Relaxed crystal structures

LaH2 (P-3m1), relaxed in r2SCAN+rVV10:
{"group": "P-3m1", "cell": {"a": 3.917, "c": 3.578}, "sites": [["La", "1a", 0, 0, 0], ["H", "2d", "1/3", "2/3", 0.2212]]}

LaH2 (P63mc), relaxed in r2SCAN+rVV10:
{"group": "P6_3mc", "cell": {"a": 3.903, "c": 6.685}, "sites": [["La", "2b", "1/3", "2/3", 0], ["H", "2b", "1/3", "2/3", 0.3579], ["H", "2a", 0, 0, 0.1438]]}

LaH2 (P3m1), relaxed in r2SCAN+rVV10:
{"group": "P3m1", "cell": {"a": 3.974, "c": 19.511}, "sites": [["La", "1a", 0, 0, 0], ["La", "1b", "1/3", "2/3", 0.1621], ["La", "1c", "2/3", "1/3", 0.3292], ["La", "1a", 0, 0, 0.4972], ["La", "1b", "1/3", "2/3", 0.6642], ["La", "1c", "2/3", "1/3", 0.8323], ["H", "1c", "2/3", "1/3", 0.0757], ["H", "1a", 0, 0, 0.1274], ["H", "1c", "2/3", "1/3", 0.2059], ["H", "1b", "1/3", "2/3", 0.2862], ["H", "1a", 0, 0, 0.3718], ["H", "1c", "2/3", "1/3", 0.4549], ["H", "1b", "1/3", "2/3", 0.539], ["H", "1a", 0, 0, 0.6224], ["H", "1c", "2/3", "1/3", 0.7063], ["H", "1b", "1/3", "2/3", 0.7896], ["H", "1a", 0, 0, 0.875], ["H", "1c", "2/3", "1/3", 0.9546]]}

BH2 (I41), relaxed in r2SCAN+rVV10:
{"group": "I4_1", "cell": {"a": 5.78, "c": 5.091}, "sites": [["B", "8b", 0.9227, 0.1267, 0], ["H", "8b", 0.916, 0.1966, 0.2452], ["H", "8b", 0.9961, 0.2698, 0.854]]}

MoH2 (P63mc), relaxed in r2SCAN+rVV10:
{"group": "P6_3mc", "cell": {"a": 3.139, "c": 4.832}, "sites": [["Mo", "2b", "1/3", "2/3", 0], ["H", "2b", "1/3", "2/3", 0.3745], ["H", "2a", 0, 0, 0.1001]]}

MoH2 (Fm-3m), relaxed in r2SCAN+rVV10:
{"group": "Fm-3m", "cell": {"a": 4.385}, "sites": [["Mo", "4a", 0, 0, 0], ["H", "8c", 0.25, 0.25, 0.25]]}
